Relaxed surfaces of Sc2Al3In3S12 (P312)

Miller indices refer to the conventional cell with roughly a = 10.7 Å, c = 6.2 Å. A slab's termination, or an adsorbate's site, needn't be the most stable one. Unless it was free, the lattice is the bulk crystal's, which may come from another functional.

A (10-10) slab (12 Al, 12 In, 48 S and 8 Sc atoms), relaxed in r2SCAN with the first 46 atoms held:
80
Lattice="10.7724 0 0 0 12.4173 0 0 0 33.5583" pbc="T T F"
Sc 5.386 3.104 12.447
Sc 5.386 9.313 12.447
S 7.542 1.591 12.591
S 3.231 4.618 12.591
S 7.542 7.8 12.591
S 3.231 10.826 12.591
S 4.184 1.591 14.242
S 6.589 4.618 14.242
S 4.184 7.8 14.242
S 6.589 10.826 14.242
Al 5.386 0 15.309
Al 5.386 6.209 15.309
In 5.386 3.104 15.84
In 5.386 9.313 15.84
S 6.663 1.261 16.779
S 4.109 4.948 16.779
S 6.663 7.469 16.779
S 4.109 11.157 16.779
S 3.113 1.261 18.505
S 7.659 4.948 18.505
S 3.113 7.469 18.505
S 7.659 11.157 18.505
Sc 5.386 0 18.667
Sc 5.386 6.209 18.667
S 9.819 1.591 19.838
S 0.953 4.618 19.838
S 9.819 7.8 19.838
S 0.953 10.826 19.838
In 2.938 3.104 20.08
In 7.835 3.104 20.08
In 2.938 9.313 20.08
In 7.835 9.313 20.08
Al 2.479 0 20.345
Al 8.294 0 20.345
Al 2.479 6.209 20.345
Al 8.294 6.209 20.345
S 6.382 1.261 20.716
S 4.39 4.948 20.716
S 6.382 7.469 20.716
S 4.39 11.157 20.716
Sc 0 3.104 21.776
Sc 0 9.313 21.776
S 2.156 1.591 21.92
S 8.617 4.618 21.92
S 2.156 7.8 21.92
S 8.617 10.826 21.92
S 0.743 2.371 8.452
S 10.03 3.838 8.452
S 8.443 0.903 9.252
S 2.329 5.306 9.252
S 8.674 7.212 9.277
S 2.098 11.414 9.277
Sc 0.033 0.322 9.898
Sc 10.739 5.886 9.898
S 4.389 1.659 10.467
In 8.415 3.049 10.543
In 2.357 3.159 10.543
S 6.383 4.55 10.467
S 4.397 7.929 10.493
S 6.376 10.697 10.493
In 8.39 9.203 10.732
In 2.382 9.423 10.732
Al 2.918 0.125 11.189
Al 7.855 6.084 11.189
Al 2.954 6.33 11.174
Al 7.819 12.296 11.174
S 1.009 7.569 11.567
S 9.763 11.057 11.567
S 1.115 1.37 11.881
S 9.657 4.839 11.881
S 9.683 7.762 23.445
S 1.089 10.864 23.445
S 9.596 1.673 23.546
S 1.176 4.536 23.546
Al 0.814 6.667 23.92
Al 9.958 11.959 23.92
In 0 9.313 25.248
In 0 3.104 25.629
S 1.537 7.548 25.804
S 9.236 11.078 25.804

A (11-20) slab (6 Al, 6 In, 24 S and 4 Sc atoms), relaxed in r2SCAN with the first 24 atoms held:
40
Lattice="6.2086 0 0 0 18.6583 0 0 0 29.152" pbc="T T F"
In 3.104 0.283 11.883
Sc 0 3.11 11.883
Sc 3.104 15.549 11.883
Al 0 18.411 11.883
S 4.618 13.61 12.836
S 1.261 5.159 12.879
S 4.618 17.344 13.085
S 1.261 1.222 13.16
S 1.591 15.692 14.039
S 4.948 2.948 14.156
In 3.104 4.523 14.331
Al 0 14.118 14.361
Al 0 4.788 14.791
In 3.104 13.852 14.821
S 1.261 12.277 14.996
S 4.618 6.363 15.114
S 4.948 10.551 15.992
S 1.591 8.014 16.067
S 1.591 4.281 16.316
S 4.948 14.489 16.273
Sc 3.104 6.219 17.269
Al 0 9.081 17.269
In 3.104 9.612 17.269
Sc 0 12.439 17.269
S 4.817 3.935 7.514
S 1.395 6.261 8.777
In 3.106 4.612 9.036
Al 0.001 4.581 9.096
S 1.413 2.85 9.866
S 4.965 1.079 10.56
S 1.599 17.136 10.732
S 4.8 4.898 10.963
S 1.409 14.227 18.189
S 4.609 7.807 18.42
S 1.244 10.408 18.592
S 4.795 12.179 19.286
In 3.103 13.941 20.116
Al 6.207 13.91 20.056
S 4.813 15.59 20.376
S 1.391 13.264 21.638

A (10-10) slab (6 Al, 6 In, 24 S and 4 Sc atoms), relaxed in r2SCAN with the first 20 atoms held:
40
Lattice="6.2086 0 0 0 10.7724 0 0 0 31.9072" pbc="T T F"
S 4.948 3.113 11.712
S 1.261 7.659 11.712
Sc 0 5.386 11.875
S 1.591 0.953 13.046
S 4.618 9.819 13.046
In 3.104 2.938 13.288
In 3.104 7.835 13.288
Al 0 2.479 13.553
Al 0 8.294 13.553
S 1.261 4.39 13.924
S 4.948 6.382 13.924
Sc 3.104 0 14.984
S 4.618 2.156 15.128
S 1.591 8.617 15.128
S 1.591 1.202 16.779
S 4.618 9.57 16.779
Al 0 0 17.846
In 3.104 0 18.377
S 4.948 1.277 19.316
S 1.261 9.495 19.316
S 4.817 4.108 7.519
S 1.391 6.664 7.519
Al 0 5.386 8.69
In 3.104 5.386 8.676
S 1.391 4.199 10.106
S 4.818 6.573 10.106
S 1.329 2.236 20.963
S 4.88 8.537 20.963
Sc 0 0 21.105
S 4.753 4.375 22.152
S 1.456 6.397 22.152
In 3.218 2.363 22.457
In 2.991 8.41 22.457
Al 0.129 2.875 22.795
Al 6.079 7.897 22.795
S 5.051 1.029 23.292
S 1.158 9.743 23.292
Sc 3.104 5.386 23.674
S 1.729 3.368 24.346
S 4.479 7.404 24.346

A (21-31) slab (12 Al, 12 In, 48 S and 8 Sc atoms), relaxed in r2SCAN with the first 40 atoms held:
80
Lattice="12.4335 0 0 -1.5339 16.367 0 0 0 25.9615" pbc="T T F"
In 8.762 3.945 10.533
S 6.287 4.346 10.516
S 8.069 14.267 10.589
Al 2.519 3.781 10.742
In 7.783 11.786 10.811
S 9.81 10.462 11.036
S 8.84 1.498 11.075
Sc 6.217 1.773 11.09
S 0.234 3.683 11.125
S 3.593 1.884 11.342
S 6.734 8.022 11.444
S 3.046 5.829 11.545
S -0.501 8.092 11.493
S 4.397 15.546 11.475
Sc 9.333 7.965 11.601
In 0.571 5.954 11.927
Al 6.233 14.298 11.909
S 5.756 12.039 12.13
Al 6.814 5.815 12.153
S 9.1 5.49 12.379
In 5.662 8.364 13.599
S 3.187 8.766 13.582
S 6.503 2.32 13.655
Al -0.581 8.201 13.808
In 4.683 16.206 13.878
S 5.74 5.917 14.141
S 6.71 14.882 14.103
Sc 3.116 6.192 14.156
S 9.567 8.103 14.192
S 0.493 6.303 14.408
S 2.831 3.599 14.542
S 3.634 12.442 14.51
S -0.054 10.249 14.611
S 8.832 12.512 14.559
Sc 6.233 12.385 14.667
Al 4.667 2.351 14.975
In 9.904 10.374 14.993
S 4.19 0.092 15.197
Al 3.714 10.235 15.219
S 5.999 9.91 15.445
S 9.798 13.385 7.129
S 11.147 9.98 7.505
S 7.654 16.336 7.478
In 10.069 15.63 7.576
S 0.485 5.997 7.972
In 11.321 7.697 8.129
S 5.056 13.665 8.179
Sc 7.478 13.771 8.166
S 9.85 3.613 8.343
S 2.535 3.559 8.427
S 7.49 11.127 8.421
S 1.727 15.386 8.352
S 6.025 1.252 8.578
Al 3.921 15.435 8.624
Sc -0.022 3.729 8.66
Al 9.364 9.91 8.821
In 3.475 1.339 8.898
Al 9.861 1.42 9.036
S 12.179 1.077 9.057
S 9.026 7.605 9.079
S 3.252 6.659 16.657
In 2.775 12.702 16.801
Al 8.83 12.698 16.869
In 2.879 4.103 17.008
Al 1.063 6.521 17.141
Sc 0.073 10.374 17.09
S 5.062 2.983 17.165
S 2.695 10.257 17.235
S 6.526 12.74 17.21
S 0.296 13.135 17.19
S 9.934 10.801 17.467
In 7.136 15.151 17.487
Sc 4.899 0.477 17.61
S 7.355 0.701 17.564
S 9.467 14.668 17.646
S -0.319 8.101 17.688
S 0.736 4.52 17.984
Al 1.207 14.793 18.312
S 3.386 14.329 18.527
S 2.56 0.52 18.572

A (20-21) slab (9 Al, 9 In, 36 S and 6 Sc atoms), relaxed in r2SCAN with the first 22 atoms held:
60
Lattice="10.7724 0 0 5.3862 15.5313 0 0 0 25.5838" pbc="T T F"
S 4.433 4.304 10.675
S 11.769 3.513 11.179
S 13.046 7.789 11.626
S 11.975 15.049 11.749
In 2.448 5.369 11.778
In 8.324 5.369 11.778
S 12.049 10.841 11.761
In 10.772 12.88 12.117
S 7.542 3.053 12.34
S 6.339 6.724 12.493
Sc 10.772 8.7 12.513
Sc 5.386 4.35 13.134
S 8.499 9.805 13.14
S 9.776 6.46 13.394
Al 5.386 0.149 13.558
S 4.184 2.062 13.66
Al 2.908 7.691 13.855
Al 7.865 7.691 13.855
S 9.495 13.789 13.976
S 3.231 5.473 14.158
S 4.433 9.268 14.405
S 11.769 8.476 14.909
S 5.62 14.192 7.528
S 2.06 2.633 7.937
S 11.975 10.226 8.01
S 12.179 13.897 8.005
S 12.038 5.837 8.066
In 14.209 15.013 8.142
In 11.385 8.011 8.63
In 1.283 0.417 8.729
S 5.987 1.892 8.923
Sc 10.836 3.924 8.941
S 9.556 1.501 9.405
S 8.457 4.794 9.372
Sc 10.749 15.149 9.577
Al 10.779 10.76 9.803
S 9.558 12.675 9.948
Al 2.974 2.691 10.06
Al 7.653 2.729 10.078
S 9.628 8.755 10.22
S 2.999 0.456 10.505
In 8.056 10.539 15.444
S 6.292 12.335 15.376
S 6.628 0.289 15.492
S 6.247 4.393 15.514
In 13.279 10.24 15.81
S 13.262 12.672 15.979
In 4.936 2.006 16.065
S 7.62 8.115 16.088
Sc 10.686 13.714 16.201
Al 4.316 4.965 16.47
Sc 5.2 8.497 16.637
Al 4.644 12.33 17.027
Al 7.513 13.341 17.142
S 9.286 11.737 17.179
S 8.939 15.071 17.153
S 3.725 6.85 17.384
S 3.502 3.23 17.515
S 4.051 10.285 17.876
S 5.744 13.561 18.47
